Relaxed structures: Pm-3n W(110) on P-6m2 NbN(10-10)

2 cells of W(110) on 9 of NbN(10-10), with [1-1-1] along [1-210]; the film is strained by +4.8% and +1.4% in the plane and −2.0% along its normal. The learned potential PET-MAD placed the film on the substrate, for up to three pairs of terminations. DFT then relaxed up to 6 Å on each side of the interface, with the rest of the substrate held and the rest of the film rigid, and the same atoms of each slab alone.

The strained slab of Pm-3n W(110) alone (W64), relaxed in r2SCAN+rVV10:
64
Lattice="0 8.8442 0 -8.6183 -2.9481 0 0 0 25.6" pbc="T T F"
W -2.924 1.16 6.546
W -5.702 1.797 6.546
W -7.233 4.108 6.546
W -1.393 7.693 6.546
W -8.56 -2.122 7.088
W -4.373 -0.82 7.09
W -4.251 3.774 7.088
W -0.064 5.076 7.09
W -6.989 0.032 7.96
W -1.637 2.921 7.96
W -5.946 5.869 7.96
W -2.679 5.928 7.96
W -2.159 0.003 8.938
W -4.313 1.478 8.934
W -6.468 2.951 8.938
W -0.004 7.374 8.934
W -8.09 -1.478 9.695
W -4.842 -1.465 9.695
W -3.781 4.418 9.695
W -0.533 4.431 9.695
W -6.468 0.73 10.6
W -2.155 2.223 10.6
W -6.464 5.171 10.6
W -2.159 6.627 10.6
W -3.771 -0.008 11.479
W -0.542 0.013 11.478
W -8.08 2.94 11.479
W -4.851 2.961 11.478
W -6.464 -1.471 12.331
W -2.155 4.425 12.331
W -0.003 2.949 12.353
W -4.312 5.897 12.353
W -5.923 1.466 13.205
W -2.696 1.488 13.205
W -7.005 4.437 13.205
W -1.614 7.363 13.205
W -4.312 -0.735 14.087
W -0.001 0.741 14.088
W -4.311 3.688 14.088
W -0.003 5.162 14.087
W -7.001 0.02 14.974
W -1.622 2.931 14.976
W -5.931 5.879 14.976
W -2.692 5.917 14.974
W -2.153 0.002 15.827
W -4.309 1.472 15.822
W -6.463 2.95 15.827
W 0 7.369 15.822
W -8.111 -1.512 16.69
W -4.819 -1.431 16.69
W -3.802 4.384 16.69
W -0.51 4.465 16.69
W -6.438 0.78 17.651
W -2.184 2.177 17.653
W -6.493 5.125 17.653
W -2.129 6.676 17.651
W -0.608 -0.065 18.368
W -3.716 0.073 18.37
W -4.918 2.883 18.368
W -8.025 3.021 18.37
W -8.607 -0.016 19.029
W -4.298 5.88 19.029
W -6.439 -1.477 19.057
W -2.13 4.419 19.057

The interface (N45Nb45W64), relaxed in r2SCAN+rVV10:
154
Lattice="0 8.8442 0 -8.6183 -2.9481 0 0 0 40.32" pbc="T T F"
Nb -5.746 -0.002 7.377
Nb -2.873 -0.002 7.377
Nb -5.746 2.947 7.377
Nb -2.873 2.946 7.377
Nb 0 2.946 7.377
Nb -5.746 5.895 7.377
Nb -2.873 5.895 7.377
Nb 0 5.895 7.377
Nb 0 8.843 7.377
N -7.184 -1.477 8.219
N -7.184 1.471 8.219
N -4.311 1.471 8.219
N -1.439 1.471 8.219
N -7.184 4.419 8.219
N -4.311 4.419 8.219
N -1.439 4.419 8.219
N -4.311 7.367 8.219
N -1.439 7.367 8.219
Nb -5.747 -1.475 9.903
Nb -5.747 1.473 9.903
Nb -2.874 1.473 9.903
Nb -0.001 1.473 9.903
Nb -5.747 4.421 9.903
Nb -2.874 4.421 9.903
Nb -0.001 4.421 9.903
Nb -2.874 7.369 9.903
Nb -0.001 7.369 9.903
N -7.185 -0.001 10.764
N -4.312 -0.001 10.764
N -1.439 -0.001 10.764
N -7.185 2.947 10.764
N -4.312 2.947 10.764
N -1.439 2.947 10.764
N -7.185 5.895 10.764
N -4.312 5.895 10.764
N -1.439 5.895 10.764
Nb -5.745 0 12.468
Nb -2.873 0 12.468
Nb 0 0 12.468
Nb -5.745 2.948 12.468
Nb -2.873 2.948 12.468
Nb 0 2.948 12.468
Nb -5.745 5.896 12.468
Nb -2.873 5.896 12.468
Nb 0 5.896 12.468
N -7.182 -1.474 13.319
N -4.309 -1.474 13.319
N -7.182 1.474 13.319
N -4.309 1.474 13.319
N -1.436 1.474 13.319
N -7.182 4.422 13.319
N -4.309 4.422 13.319
N -1.436 4.422 13.319
N -1.436 7.37 13.319
Nb -5.747 -1.47 15.009
Nb -5.753 1.473 15.007
Nb -2.877 1.463 15.009
Nb -0.003 1.481 15.016
Nb -5.747 4.425 15.007
Nb -2.87 4.432 15.02
Nb -0.001 4.428 15.04
Nb -2.875 7.371 15.031
Nb -0.006 7.364 15.024
N -4.315 2.947 15.837
N -7.183 5.894 15.841
N -7.199 0.008 15.881
N -4.316 -0.003 15.873
N -1.464 -0.004 15.857
N -7.193 2.953 15.88
N -1.419 2.957 15.866
N -4.29 5.902 15.884
N -1.441 5.894 15.907
Nb -0.007 0.004 17.527
Nb -2.873 2.888 17.486
Nb -5.753 2.951 17.549
Nb -5.731 5.926 17.535
Nb -8.606 0.002 17.633
Nb -5.768 0.013 17.564
Nb -2.909 0.001 17.619
Nb -2.872 5.91 17.625
Nb -8.607 2.96 17.651
N -1.449 1.456 18.234
N -7.21 -1.528 18.273
N -4.386 1.475 18.257
N -4.266 4.385 18.312
N -1.458 7.403 18.267
N -4.371 -1.437 18.383
N -7.106 1.489 18.383
N -1.416 4.423 18.384
N -7.104 4.529 18.374
W -2.951 3.926 19.938
W -5.542 4.391 20.04
W -7.342 6.147 20.027
W -5.432 1.52 20.08
W -1.507 1.648 20.243
W -1.087 7.433 20.21
W -5.037 -1.249 20.29
W -0.603 4.852 20.43
W -7.769 -0.131 21.279
W -3.392 5.941 21.364
W -3.07 0.122 21.752
W -7.23 3.199 21.777
W -4.172 2.882 21.948
W -0.098 0.096 22.157
W -5.748 0.764 22.709
W -5.802 5.317 22.661
W -1.479 2.431 22.78
W -1.376 6.637 22.822
W -4.131 -1.377 23.597
W -8.363 1.615 23.567
W -7.387 -1.377 23.694
W -3.126 4.479 23.709
W -1.486 0.081 24.52
W -3.623 1.544 24.492
W -5.758 3.056 24.483
W -7.912 4.515 24.509
W -6.28 0.118 25.347
W -0.89 3.044 25.347
W -5.199 5.992 25.347
W -1.971 6.014 25.347
W -7.897 -2.105 26.228
W -3.586 -0.63 26.23
W -7.895 2.318 26.23
W -3.588 3.791 26.228
W -5.201 1.57 27.111
W -1.972 1.591 27.11
W -6.281 4.539 27.11
W -0.892 7.466 27.111
W -5.754 -1.377 27.998
W -7.906 0.096 27.976
W -1.445 4.52 27.998
W -3.596 5.992 27.976
W -8.402 -2.812 28.836
W -3.069 0.084 28.813
W -7.378 3.032 28.813
W -4.093 3.084 28.836
W -5.76 0.831 29.686
W -1.422 2.312 29.692
W -5.731 5.26 29.692
W -1.451 6.727 29.686
W -7.347 -1.362 30.738
W -4.151 -1.397 30.663
W -8.46 1.551 30.663
W -3.037 4.534 30.738
W -1.413 0.079 31.277
W -3.586 1.529 31.325
W -5.722 3.027 31.277
W -7.895 4.477 31.325
W -1.252 3.006 32.1
W -5.561 5.954 32.1
W -6.17 0.427 32.223
W -1.861 6.323 32.223
W -3.729 -0.553 32.938
W -8.038 2.395 32.938

The strained slab of Pm-3n W(110) alone (W64), relaxed in r2SCAN+rVV10:
64
Lattice="0 8.8442 0 -8.6183 -2.9481 0 0 0 26.88" pbc="T T F"
W -8.158 -1.997 6.713
W -3.847 3.902 6.713
W -1.939 2.058 7.466
W -6.25 5.006 7.466
W -5.751 1.714 7.566
W -1.441 7.611 7.566
W -8.036 0.255 8.294
W -3.726 6.151 8.294
W -5.901 -1.236 8.399
W -1.592 4.661 8.399
W -8.599 -2.733 9.024
W -3.169 0.243 8.957
W -7.479 3.192 8.957
W -4.29 3.163 9.022
W -5.843 0.964 9.98
W -1.55 2.437 9.986
W -5.859 5.385 9.986
W -1.534 6.86 9.981
W -4.197 -1.234 10.822
W -8.507 1.714 10.822
W -7.465 -1.266 10.86
W -3.156 4.63 10.86
W -1.547 0.226 11.696
W -3.693 1.69 11.723
W -5.856 3.174 11.696
W -8.002 4.638 11.724
W -6.385 0.248 12.559
W -0.994 3.174 12.558
W -5.303 6.122 12.558
W -2.076 6.144 12.559
W -8.001 -1.975 13.44
W -3.69 -0.5 13.442
W -7.999 2.448 13.442
W -3.692 3.921 13.44
W -5.305 1.699 14.323
W -2.076 1.72 14.321
W -6.385 4.668 14.321
W -0.996 7.596 14.323
W -5.859 -1.247 15.209
W -8.01 0.226 15.188
W -1.55 4.649 15.209
W -3.701 6.122 15.188
W -8.506 -2.682 16.048
W -3.174 0.213 16.025
W -7.483 3.161 16.025
W -4.197 3.214 16.048
W -5.864 0.961 16.898
W -1.526 2.442 16.904
W -5.835 5.39 16.904
W -1.555 6.857 16.898
W -4.255 -1.267 17.875
W -7.451 -1.232 17.95
W -8.565 1.681 17.875
W -3.142 4.664 17.95
W -1.517 0.209 18.488
W -3.69 1.658 18.537
W -5.826 3.157 18.488
W -7.999 4.606 18.537
W -1.356 3.135 19.312
W -5.665 6.083 19.312
W -6.274 0.557 19.434
W -1.965 6.453 19.434
W -3.833 -0.423 20.15
W -8.142 2.525 20.15
